Relaxed surfaces of CdMg2O3 (I4/mmm)

Miller indices refer to the conventional cell with roughly a = 3.1 Å, c = 13.0 Å. A slab's termination, or an adsorbate's site, needn't be the most stable one. Unless it was free, the lattice is the bulk crystal's, which may come from another functional.

A (110) slab (5 Cd, 10 Mg and 15 O atoms), relaxed in r2SCAN+rVV10:
30
Lattice="4.4289 0 0 -2.2144 6.5851 0 0 0 23.2377" pbc="T T F"
Cd 0 0 6.995
O 2.214 0 7.02
Mg 2.214 2.249 7.403
O 0 2.295 7.364
Mg 0 4.336 7.403
O 2.214 4.29 7.364
Cd 2.214 0 9.343
O 0 0 9.353
Mg 0 2.205 9.471
O 2.214 2.29 9.485
O 0 4.295 9.485
Mg 2.214 4.38 9.471
Cd 0 0 11.619
O 2.214 0 11.619
Mg 2.214 2.222 11.619
O 0 2.293 11.619
O 2.214 4.292 11.619
Mg 0 4.363 11.619
Mg 0 2.205 13.767
O 2.214 2.29 13.753
O 0 4.295 13.753
Mg 2.214 4.38 13.767
O 0 0 13.885
Cd 2.214 0 13.894
Mg 2.214 2.249 15.835
Mg 0 4.336 15.835
O 0 2.295 15.874
O 2.214 4.29 15.874
Cd 0 0 16.243
O 2.214 0 16.218

A (001) slab (2 Cd, 4 Mg and 6 O atoms), relaxed in r2SCAN+rVV10 with the first 4 atoms held:
12
Lattice="3.1317 0 0 0 3.1317 0 0 0 25.3113" pbc="T T F"
Cd 0 0 11.536
O 1.566 1.566 11.536
O 0 0 13.837
Mg 1.566 1.566 13.775
Mg 0 0 7.229
O 1.566 1.566 7.196
O 0 0 9.239
Mg 1.566 1.566 9.277
O 1.566 1.566 15.83
Mg 0 0 15.874
O 0 0 18.028
Cd 1.566 1.566 18.15
